Relaxed structures: Pm-3m PrB6(111) on P3121 GaPO4(0001)

3 cells of PrB6(111) on 4 of GaPO4(0001), with [11-2] along [2-1-10]; the film is strained by −4.4% and −4.4% in the plane and +3.7% along its normal. The learned potential PET-MAD placed the film on the substrate, for up to three pairs of terminations. DFT then relaxed up to 6 Å on each side of the interface, with the rest of the substrate held and the rest of the film rigid, and the same atoms of each slab alone.

The interface (90 B, 24 Ga, 96 O, 24 P and 15 Pr atoms), relaxed in r2SCAN+rVV10:
249
Lattice="-4.8423 8.3872 0 -4.8423 -8.3872 0 0 0 48" pbc="T T F"
O -3.885 -2.095 7.156
O -1.464 2.099 7.156
O -6.316 2.332 7.409
O -3.895 6.525 7.409
O -4.115 -6.561 8.438
O -1.693 -2.368 8.438
Ga -7.645 3.088 8.424
Ga -5.223 7.281 8.424
P -5.679 -6.438 8.455
O -6.507 -2.677 8.524
P -3.258 -2.245 8.455
O -4.086 1.517 8.524
P -7.957 -2.513 8.615
P -5.536 1.681 8.615
O -3.637 -3.768 9.096
O -6.322 0.438 9.081
O -1.215 0.425 9.096
O -3.901 4.631 9.081
O -6.059 -5.518 9.64
O -3.638 -1.324 9.64
O -8.521 -1.362 9.717
O -6.099 2.831 9.717
Ga -5.096 -4.139 10.335
Ga -2.675 0.055 10.335
Ga -7.442 -0.014 10.425
Ga -5.021 4.179 10.425
O -6.072 -2.844 11.109
O -8.468 1.325 11.108
O -3.651 1.35 11.109
O -6.047 5.518 11.108
O -4.105 -4.752 11.813
O -1.684 -0.558 11.813
O -6.518 -0.537 11.907
O -4.097 3.657 11.907
P -3.514 -6.086 12.296
P -5.935 -1.893 12.296
P -1.093 -1.892 12.296
P -3.514 2.301 12.296
O -4.468 -1.696 12.688
O -6.889 2.497 12.688
O -2.047 2.497 12.688
O -4.468 6.691 12.688
O -4.245 -6.685 13.501
O -6.666 -2.492 13.501
O -1.823 -2.492 13.501
O -4.245 1.702 13.501
Ga -3.517 -2.295 14.134
Ga -5.938 1.898 14.134
Ga -1.096 1.898 14.134
Ga -3.517 6.092 14.134
O -4.194 -3.86 14.767
O -6.615 0.333 14.767
O -1.773 0.333 14.767
O -4.194 4.527 14.767
O -5.982 -5.366 15.58
O -8.403 -1.172 15.58
O -3.561 -1.172 15.58
O -5.982 3.021 15.58
P -5.078 -4.194 15.973
P -7.499 0 15.973
P -2.657 0 15.973
P -5.078 4.194 15.973
O -5.982 -3.021 16.366
O -8.403 1.172 16.366
O -3.561 1.172 16.366
O -5.982 5.366 16.366
O -4.194 -4.527 17.179
O -6.615 -0.333 17.179
O -1.773 -0.333 17.179
O -4.194 3.86 17.179
Ga -3.517 -6.092 17.812
Ga -5.938 -1.898 17.812
Ga -1.096 -1.898 17.812
Ga -3.517 2.295 17.812
O -4.245 -1.702 18.444
O -6.666 2.492 18.444
O -1.823 2.492 18.444
O -4.245 6.685 18.444
O -4.468 -6.691 19.258
O -6.889 -2.497 19.258
O -2.047 -2.497 19.258
O -4.468 1.696 19.258
P -3.514 -2.301 19.65
P -5.935 1.893 19.65
P -1.093 1.892 19.65
P -3.514 6.086 19.65
O -4.077 -3.67 20.043
O -6.498 0.524 20.043
O -1.656 0.524 20.043
O -4.077 4.718 20.043
O -6.089 -5.562 20.856
O -8.51 -1.369 20.856
O -3.668 -1.369 20.856
O -6.089 2.825 20.856
Ga -5.072 -4.194 21.489
Ga -7.493 0 21.489
Ga -2.65 0 21.489
Ga -5.072 4.194 21.489
O -6.089 -2.825 22.122
O -8.51 1.369 22.122
O -3.668 1.369 22.122
O -6.089 5.562 22.122
O -4.077 -4.718 22.935
O -6.499 -0.524 22.935
O -1.656 -0.524 22.935
O -4.077 3.67 22.935
P -3.562 -6.097 23.34
P -5.974 -1.908 23.344
P -5.931 6.497 23.323
P -3.565 2.275 23.366
O -4.462 6.681 23.702
O -4.511 -1.719 23.782
O -6.954 2.524 23.782
O -2.14 2.43 23.927
O -4.339 -6.711 24.499
O -6.734 -2.543 24.515
O -1.823 -2.478 24.541
O -4.409 1.631 24.461
Ga -3.51 -2.356 25.154
Ga -6.058 1.786 25.17
Ga -3.581 6.034 25.167
Ga -1.077 1.864 25.354
O -6.744 0.217 25.738
O -4.421 4.522 25.765
O -4.076 -3.928 25.872
O -1.594 0.197 25.971
O -8.554 -1.26 26.591
O -3.599 -1.201 26.632
O -5.934 -5.33 26.778
O -5.918 2.779 26.755
P -7.785 0.042 26.9
P -2.704 0.036 27.002
O -3.579 1.274 26.964
P -5.191 4.18 27.04
P -5.038 -4.122 27.055
O -5.949 -2.885 27.243
O -8.64 1.202 27.208
O -6.192 5.192 27.53
O -6.835 -0.308 28.126
Ga -5.311 -1.472 28.246
O -4.224 3.721 28.16
O -4.171 -4.21 28.344
Ga -4.736 1.889 28.307
O -2.135 -0.209 28.425
Pr -2.215 -2.794 29.723
B -4.378 -4.707 29.804
B -2.856 -0.008 29.789
B -4.352 -0.861 29.938
B -4.345 0.875 29.992
B -4.387 -6.333 30.173
B -4.305 6.409 30.164
B -7.762 -2.722 30.252
B -7.83 2.77 30.317
B -4.275 4.811 30.289
Pr -7.149 0.055 30.522
Pr -2.231 2.84 30.628
B -4.913 -3.624 30.994
B -5.054 7.551 31.019
B -5.053 -7.505 31.07
B -6.395 -2.752 31.099
B -4.891 -1.894 31.13
B -1.718 -0.023 31.063
B -4.942 1.908 31.174
B -6.466 2.818 31.157
B -4.971 3.645 31.162
B -5.899 -3.691 32.502
B -4.417 -2.825 32.529
B -1.169 -0.893 32.506
B -9.363 -0.014 32.515
B -1.179 0.84 32.52
B -5.916 -1.95 32.559
B -5.948 1.918 32.597
B -4.47 2.789 32.603
B -5.96 3.639 32.609
Pr -3.822 -5.608 33.033
Pr -3.869 -0.038 33.047
Pr -3.872 5.598 33.046
B -6.557 -4.743 33.613
B -1.741 -1.951 33.636
B -6.581 -0.897 33.648
B -8.094 -0.019 33.614
B -6.593 0.838 33.644
B -1.747 1.911 33.638
B -3.22 -2.817 33.651
B -3.221 2.8 33.653
B -6.578 4.715 33.673
B -6.069 -5.609 35.062
B -2.733 -3.663 35.094
B -2.728 -1.94 35.085
B -7.592 -0.88 35.07
B -6.095 -0.02 35.079
B -7.585 0.847 35.075
B -2.731 1.933 35.081
B -2.71 3.662 35.073
B -6.083 5.59 35.088
Pr -5.466 -2.805 35.609
Pr -0.624 -0.009 35.609
Pr -5.467 2.787 35.609
B -4.84 -5.609 36.155
B -3.364 -4.738 36.156
B -8.206 -1.942 36.156
B -3.347 -0.861 36.155
B -4.84 -0.018 36.155
B -3.364 0.854 36.156
B -8.189 1.935 36.155
B -3.347 4.73 36.155
B -4.84 5.574 36.155
B -4.341 -6.46 37.595
B -4.349 -4.743 37.594
B -7.7 -2.799 37.594
B -4.341 -0.869 37.595
B -2.858 -0.003 37.594
B -4.349 0.848 37.594
B -7.7 2.792 37.594
B -4.341 4.723 37.595
B -4.35 6.44 37.594
Pr -2.235 -2.808 38.15
Pr -7.078 -0.013 38.15
Pr -2.235 2.783 38.15
B -4.968 -7.547 38.645
B -4.975 -3.656 38.643
B -6.444 -2.8 38.643
B -4.968 -1.955 38.645
B -1.602 -0.004 38.643
B -4.975 1.935 38.643
B -6.444 2.791 38.643
B -4.968 3.636 38.645
B -4.975 7.526 38.643
B -5.949 -3.644 40.113
B -4.493 -2.809 40.114
B -5.944 -1.968 40.117
B -1.106 -0.848 40.113
B -9.335 -0.013 40.114
B -1.102 0.827 40.117
B -5.949 1.948 40.113
B -4.493 2.783 40.114
B -5.944 3.623 40.117
Pr -3.845 -5.601 40.533
Pr -3.845 -0.009 40.533
Pr -3.845 5.582 40.533
B -6.62 -4.808 40.98
B -3.151 -2.81 40.985
B -1.778 -2.012 40.98
B -6.618 -0.802 40.982
B -7.993 -0.014 40.985
B -6.621 0.784 40.98
B -1.776 1.993 40.982
B -3.151 2.781 40.985
B -6.618 4.789 40.982

The strained slab of Pm-3m PrB6(111) alone (90 B and 15 Pr atoms), relaxed in r2SCAN+rVV10:
105
Lattice="-4.8423 8.3872 0 -4.8423 -8.3872 0 0 0 24" pbc="T T F"
B -4.192 -6.544 6.546
B -4.191 -4.948 6.546
B -4.192 -0.953 6.546
B -4.191 0.644 6.546
B -4.192 4.638 6.546
B -4.191 6.235 6.546
B -7.647 -2.951 6.553
B -2.805 -0.156 6.553
B -7.647 2.64 6.553
Pr -2.111 -2.95 7.108
Pr -6.953 -0.155 7.108
Pr -2.111 2.641 7.108
B -4.848 -7.686 7.481
B -4.847 -3.805 7.481
B -6.329 -2.951 7.485
B -4.848 -2.095 7.481
B -1.486 -0.155 7.485
B -4.847 1.786 7.481
B -6.329 2.64 7.485
B -4.848 3.496 7.481
B -4.847 7.378 7.481
B -5.836 -3.815 8.939
B -4.343 -2.949 8.937
B -5.838 -2.087 8.94
B -0.994 -1.019 8.939
B -9.186 -0.153 8.937
B -0.996 0.709 8.94
B -5.836 1.777 8.939
B -4.343 2.642 8.937
B -5.838 3.504 8.94
Pr -3.73 -5.746 9.425
Pr -3.73 -0.155 9.425
Pr -3.73 5.437 9.425
B -6.45 -4.879 10.025
B -3.112 -2.948 10.026
B -1.608 -2.083 10.025
B -6.454 -1.024 10.025
B -7.954 -0.153 10.026
B -6.45 0.713 10.025
B -1.612 1.772 10.025
B -3.112 2.643 10.026
B -6.454 4.568 10.025
B -5.957 -5.75 11.453
B -2.612 -3.813 11.455
B -2.605 -2.083 11.456
B -7.454 -1.017 11.455
B -5.957 -0.159 11.453
B -7.447 0.712 11.456
B -2.612 1.779 11.455
B -2.605 3.508 11.456
B -5.957 5.433 11.453
Pr -5.34 -2.95 11.987
Pr -0.498 -0.155 11.987
Pr -5.34 2.641 11.987
B -4.713 -5.755 12.533
B -3.237 -4.884 12.534
B -8.079 -2.088 12.534
B -3.22 -1.007 12.534
B -4.713 -0.164 12.533
B -3.237 0.708 12.534
B -8.063 1.789 12.534
B -3.22 4.585 12.534
B -4.713 5.428 12.533
B -4.215 -6.606 13.974
B -4.223 -4.889 13.973
B -7.574 -2.945 13.973
B -4.215 -1.014 13.974
B -2.731 -0.149 13.973
B -4.223 0.702 13.973
B -7.574 2.647 13.973
B -4.215 4.577 13.974
B -4.223 6.294 13.973
Pr -2.109 -2.954 14.529
Pr -6.951 -0.159 14.529
Pr -2.109 2.637 14.529
B -4.842 -7.693 15.023
B -4.848 -3.802 15.022
B -6.318 -2.946 15.022
B -4.842 -2.101 15.023
B -1.476 -0.15 15.022
B -4.848 1.789 15.022
B -6.318 2.646 15.022
B -4.842 3.49 15.023
B -4.848 7.381 15.022
B -5.822 -3.789 16.491
B -4.367 -2.954 16.493
B -5.817 -2.114 16.496
B -0.98 -0.994 16.491
B -9.209 -0.159 16.493
B -0.975 0.682 16.496
B -5.822 1.802 16.491
B -4.367 2.637 16.493
B -5.817 3.477 16.496
Pr -3.718 -5.747 16.912
Pr -3.718 -0.155 16.912
Pr -3.718 5.436 16.912
B -6.494 -4.954 17.358
B -3.024 -2.956 17.364
B -1.652 -2.158 17.358
B -6.492 -0.948 17.36
B -7.866 -0.16 17.364
B -6.494 0.638 17.358
B -1.649 1.848 17.36
B -3.024 2.636 17.364
B -6.492 4.643 17.36
